Relaxed structures from a DFT study of one Cr atom on free-standing pristine graphene, at 6% biaxial tension

They can include metastable forms and reference structures, such as a clean host or a free molecule. Learned potentials proposed many of the starting structures, and made any amorphous part.

A slab (C72Cr, net moment 3 μB), relaxed in r2SCAN+rVV10:
73
Lattice="15.6122 0 0 -7.8061 13.5206 0 0 0 14" pbc="T T F"
C 1.313 0.759 6.04
C 3.909 0.753 6.048
C 6.506 0.751 6.048
C 9.104 0.751 6.048
C 11.701 0.753 6.048
C 14.297 0.759 6.041
C -0.001 1.518 6.039
C 2.613 1.51 6.047
C 5.206 1.503 6.048
C 7.805 1.503 6.049
C 10.403 1.504 6.048
C 12.996 1.51 6.047
C -0.001 3.019 6.046
C 2.606 3.011 6.047
C 5.205 3.006 6.048
C 7.805 3.005 6.049
C 10.405 3.006 6.048
C 13.004 3.01 6.048
C -1.305 3.763 6.047
C 1.302 3.763 6.047
C 3.904 3.759 6.048
C 6.504 3.757 6.049
C 9.105 3.757 6.049
C 11.705 3.759 6.048
C -1.303 5.261 6.048
C 1.301 5.262 6.048
C 3.903 5.26 6.048
C 6.504 5.258 6.049
C 9.106 5.258 6.049
C 11.707 5.26 6.048
C -2.605 6.011 6.048
C -0.001 6.012 6.048
C 2.602 6.011 6.048
C 5.203 6.009 6.048
C 7.805 6.009 6.049
C 10.406 6.009 6.048
C -2.603 7.512 6.048
C -0.001 7.512 6.049
C 2.601 7.512 6.048
C 5.202 7.51 6.048
C 7.805 7.509 6.048
C 10.408 7.51 6.048
C -3.904 8.261 6.048
C -1.302 8.263 6.049
C 1.3 8.263 6.049
C 3.901 8.261 6.048
C 6.503 8.259 6.048
C 9.107 8.259 6.048
C -3.902 9.762 6.048
C -1.301 9.764 6.049
C 1.299 9.764 6.049
C 3.899 9.762 6.048
C 6.501 9.758 6.047
C 9.108 9.758 6.047
C -5.201 10.511 6.048
C -2.601 10.515 6.049
C -0.001 10.516 6.049
C 2.598 10.515 6.048
C 5.198 10.511 6.047
C 7.805 10.502 6.047
C -5.193 12.011 6.048
C -2.6 12.017 6.048
C -0.001 12.018 6.049
C 2.597 12.018 6.048
C 5.191 12.011 6.047
C 7.805 12.003 6.039
C -6.494 12.762 6.041
C -3.897 12.768 6.048
C -1.3 12.77 6.048
C 1.297 12.77 6.048
C 3.894 12.768 6.047
C 6.491 12.762 6.04
Cr 0.001 0 7.961

A slab (C72Cr, net moment 3 μB), relaxed in r2SCAN+rVV10:
73
Lattice="15.6122 0 0 -7.8061 13.5206 0 0 0 14" pbc="T T F"
C 1.282 0.726 6.04
C 3.897 0.734 6.048
C 6.49 0.74 6.049
C 9.088 0.741 6.049
C 11.687 0.74 6.049
C 14.28 0.734 6.047
C -0.032 1.484 6.04
C 2.596 1.485 6.041
C 5.192 1.491 6.049
C 7.789 1.493 6.049
C 10.387 1.493 6.049
C 12.984 1.491 6.048
C -0.032 3.002 6.042
C 2.596 3.002 6.041
C 5.192 2.996 6.048
C 7.789 2.994 6.049
C 10.387 2.994 6.049
C 12.984 2.996 6.049
C 6.489 3.747 6.049
C 9.088 3.746 6.049
C 11.686 3.747 6.049
C -1.333 3.753 6.049
C 1.282 3.761 6.041
C 3.896 3.753 6.048
C 6.488 5.249 6.049
C 9.088 5.248 6.049
C 11.688 5.249 6.049
C -1.325 5.253 6.049
C 1.282 5.262 6.048
C 3.889 5.253 6.048
C -2.624 6.002 6.049
C -0.022 6.006 6.049
C 2.585 6.006 6.049
C 5.187 6.002 6.049
C 7.787 6 6.049
C 10.388 6 6.049
C -2.622 7.503 6.049
C -0.02 7.505 6.049
C 2.584 7.505 6.049
C 5.186 7.503 6.049
C 7.787 7.501 6.049
C 10.389 7.501 6.049
C -3.923 8.252 6.049
C -1.322 8.254 6.049
C 1.282 8.255 6.049
C 3.885 8.254 6.049
C 6.486 8.252 6.049
C 9.088 8.252 6.049
C -3.921 9.753 6.049
C -1.32 9.755 6.049
C 1.282 9.755 6.049
C 3.884 9.755 6.049
C 6.485 9.753 6.049
C 9.088 9.752 6.049
C -5.222 10.503 6.049
C -2.621 10.504 6.049
C -0.019 10.506 6.049
C 2.583 10.506 6.049
C 5.184 10.504 6.049
C 7.786 10.502 6.049
C -5.221 12.001 6.048
C -2.618 12.005 6.049
C -0.018 12.008 6.049
C 2.583 12.008 6.049
C 5.183 12.005 6.049
C 7.785 12.001 6.048
C -6.525 12.745 6.047
C -3.918 12.754 6.048
C -1.318 12.758 6.049
C 1.282 12.759 6.049
C 3.882 12.758 6.049
C 6.481 12.754 6.048
Cr 1.28 2.239 7.96

A slab (C72Cr, net moment 4 μB), relaxed in r2SCAN+rVV10:
73
Lattice="15.6122 0 0 -7.8061 13.5206 0 0 0 14" pbc="T T F"
C 1.309 0.746 5.912
C 11.703 0.75 5.894
C 14.295 0.747 5.894
C 3.909 0.751 5.895
C 6.507 0.751 5.895
C 9.105 0.751 5.895
C -0.011 1.508 5.911
C 2.616 1.507 5.894
C 5.207 1.504 5.895
C 7.805 1.503 5.895
C 10.404 1.502 5.895
C 13.002 1.502 5.895
C -0.005 3.02 5.894
C 2.608 3.01 5.892
C 5.206 3.005 5.894
C 7.805 3.004 5.895
C 10.405 3.005 5.895
C 13.005 3.007 5.897
C -1.306 3.762 5.895
C 1.301 3.765 5.892
C 3.904 3.759 5.894
C 6.505 3.756 5.895
C 9.106 3.756 5.895
C 11.707 3.756 5.896
C -1.304 5.263 5.895
C 1.301 5.262 5.894
C 3.903 5.261 5.893
C 6.505 5.259 5.894
C 9.106 5.258 5.895
C 11.707 5.259 5.895
C -2.605 6.012 5.895
C -0.003 6.013 5.894
C 2.603 6.012 5.893
C 5.203 6.01 5.894
C 7.804 6.009 5.895
C 10.406 6.009 5.895
C -2.603 7.512 5.895
C -0.002 7.513 5.894
C 2.601 7.513 5.894
C 5.203 7.511 5.894
C 7.804 7.51 5.894
C 10.407 7.511 5.895
C -3.905 8.262 5.895
C -1.303 8.263 5.895
C 1.3 8.264 5.894
C 3.902 8.263 5.894
C 6.503 8.261 5.894
C 9.106 8.261 5.895
C -3.903 9.762 5.895
C -1.302 9.765 5.895
C 1.3 9.765 5.894
C 3.901 9.764 5.894
C 6.502 9.762 5.893
C 9.107 9.761 5.894
C -5.204 10.511 5.895
C -2.603 10.515 5.895
C -0.002 10.516 5.895
C 2.6 10.515 5.894
C 5.201 10.513 5.893
C 7.803 10.512 5.894
C -5.202 12.012 5.895
C -2.602 12.018 5.896
C -0.002 12.018 5.895
C 2.599 12.018 5.894
C 5.2 12.015 5.894
C 7.803 12.009 5.892
C -6.503 12.754 5.894
C -3.9 12.767 5.897
C -1.301 12.769 5.895
C 1.299 12.77 5.895
C 3.898 12.769 5.894
C 6.496 12.764 5.892
Cr 0.657 1.133 8.108

A slab (C72Cr), relaxed in r2SCAN+rVV10:
73
Lattice="15.6122 0 0 -7.8061 13.5206 0 0 0 14" pbc="T T F"
C 4.03 0.763 6.434
C 6.525 0.758 6.429
C 9.022 0.76 6.431
C 5.271 1.52 6.43
C 7.779 1.521 6.433
C 2.697 3.031 6.448
C 5.249 3.036 6.439
C 7.796 3.034 6.442
C 3.964 3.789 6.445
C 6.522 3.792 6.445
C -3.842 9.732 6.445
C -1.284 9.729 6.445
C -5.109 10.49 6.448
C -2.557 10.485 6.439
C -0.01 10.487 6.442
C -2.535 12.001 6.43
C -0.027 12 6.433
C -3.776 12.758 6.434
C -1.281 12.763 6.429
C 1.216 12.761 6.431
C 1.543 0.804 6.479
C 11.496 0.769 6.541
C 2.785 1.533 6.45
C 10.275 1.523 6.456
C 0.095 2.991 6.522
C 10.346 3.03 6.465
C -1.303 3.712 6.548
C 1.371 3.768 6.46
C 9.083 3.786 6.452
C 11.666 3.778 6.487
C -1.291 5.207 6.497
C 1.337 5.255 6.463
C 3.939 5.285 6.454
C 6.519 5.295 6.457
C 9.102 5.29 6.457
C 11.699 5.265 6.471
C -2.596 5.978 6.478
C 0.019 5.974 6.473
C 2.626 6.013 6.458
C 5.226 6.043 6.462
C 7.815 6.048 6.461
C 10.409 6.021 6.46
C -2.58 7.478 6.462
C 0.009 7.473 6.461
C 2.603 7.5 6.46
C 5.21 7.543 6.478
C 7.825 7.547 6.473
C 10.432 7.508 6.458
C -3.867 8.236 6.454
C -1.287 8.226 6.457
C 1.296 8.231 6.457
C 3.893 8.256 6.471
C 6.515 8.314 6.497
C 9.143 8.266 6.462
C 1.277 9.735 6.452
C 3.86 9.743 6.487
C 6.503 9.81 6.548
C 9.177 9.754 6.459
C 2.54 10.491 6.465
C 7.901 10.53 6.521
C -5.021 11.988 6.45
C 2.469 11.998 6.456
C -6.263 12.718 6.479
C 3.69 12.752 6.541
C 0.327 1.555 6.603
C 12.928 3.018 6.57
C 5.122 10.503 6.569
C 8.133 11.966 6.602
C 12.734 1.548 6.707
C 4.928 11.973 6.706
C 13.71 0.674 7.164
C 5.904 12.847 7.163
Cr 15.402 0 7.571

A slab (C72Cr), relaxed in r2SCAN+rVV10:
73
Lattice="15.6122 0 0 -7.8061 13.5206 0 0 0 14" pbc="T T F"
Cr 7.907 13.341 6.428
C 8.17 11.54 6.843
C -6.276 12.213 6.842
C 7.9 10.257 7.298
C -5.031 11.806 7.298
C 1.179 1.065 7.395
C 6.53 9.69 7.433
C -3.855 12.709 7.432
C 6.291 13.03 7.395
C 3.861 0.731 7.452
C 6.471 0.745 7.521
C 9.061 0.773 7.544
C 11.635 0.824 7.55
C 14.141 0.939 7.518
C 5.15 1.489 7.503
C 7.762 1.508 7.537
C 2.538 1.581 7.477
C 12.888 1.649 7.547
C -0.08 1.742 7.518
C 5.16 3.007 7.526
C 7.763 3.002 7.542
C 2.573 3.075 7.539
C -0.069 3.182 7.547
C 6.463 3.748 7.538
C 3.878 3.789 7.536
C 1.272 3.855 7.55
C 6.475 5.241 7.543
C 3.889 5.284 7.541
C 5.188 6.008 7.539
C 7.788 5.977 7.549
C 2.603 6.058 7.544
C 7.811 7.449 7.537
C 5.199 7.503 7.53
C 2.616 7.551 7.537
C 9.152 8.141 7.548
C 6.503 8.218 7.515
C 1.321 8.297 7.542
C 3.922 8.287 7.521
C 9.194 9.575 7.464
C -3.824 9.664 7.548
C -1.267 9.762 7.549
C 1.326 9.796 7.538
C 3.938 9.803 7.503
C -5.087 10.344 7.464
C -2.554 10.478 7.537
C 0.026 10.531 7.543
C 5.239 10.54 7.453
C 2.618 10.553 7.526
C -2.566 11.996 7.514
C 0.005 12.029 7.539
C 2.582 12.055 7.536
C 5.165 12.111 7.478
C -1.295 12.768 7.529
C 1.282 12.792 7.541
C 3.854 12.828 7.539
C 10.344 1.543 7.553
C 10.354 3.031 7.559
C 12.933 3.112 7.563
C 9.063 3.757 7.554
C 11.656 3.809 7.568
C -1.359 3.875 7.563
C 9.083 5.239 7.558
C -1.324 5.329 7.568
C 1.295 5.331 7.553
C 11.689 5.276 7.57
C -2.611 6.034 7.57
C 10.402 5.981 7.568
C 0 6.068 7.559
C 10.439 7.437 7.572
C -2.577 7.501 7.568
C 0.018 7.548 7.554
C -3.857 8.197 7.572
C -1.276 8.272 7.558
